Relaxed surfaces of ScTeO4H (P21/m)

Miller indices refer to the conventional cell with roughly a = 4.7 Å, b = 6.5 Å, c = 6.2 Å, beta = 104.0°. A slab's termination, or an adsorbate's site, needn't be the most stable one. Unless it was free, the lattice is the bulk crystal's, which may come from another functional.

A (001) slab (4 H, 16 O, 4 Sc and 4 Te atoms), relaxed in r2SCAN+rVV10:
28
Lattice="4.7034 0 0 0 6.4149 0 0 0 25.524" pbc="T T F"
Te 2.421 1.604 7.488
O 3.443 0.172 8.033
O 3.443 3.035 8.033
H 1.94 4.811 8.591
O 0.984 4.811 8.748
O 1.191 1.604 8.934
Sc 0.022 3.224 9.679
Sc 0.022 6.398 9.679
O 3.554 4.811 10.429
O 3.786 1.604 10.632
H 2.82 1.604 10.709
O 1.312 3.388 11.326
O 1.312 6.234 11.326
Te 2.353 4.811 11.932
Te 0.755 1.604 13.592
O 1.796 0.181 14.198
O 1.796 3.026 14.198
H 0.288 4.811 14.815
O 4.026 4.811 14.892
O 4.257 1.604 15.096
Sc 3.086 0.017 15.845
Sc 3.086 3.191 15.845
O 1.917 4.811 16.59
O 2.124 1.604 16.776
H 1.168 1.604 16.933
O 4.368 3.38 17.491
O 4.368 6.243 17.491
Te 0.687 4.811 18.036
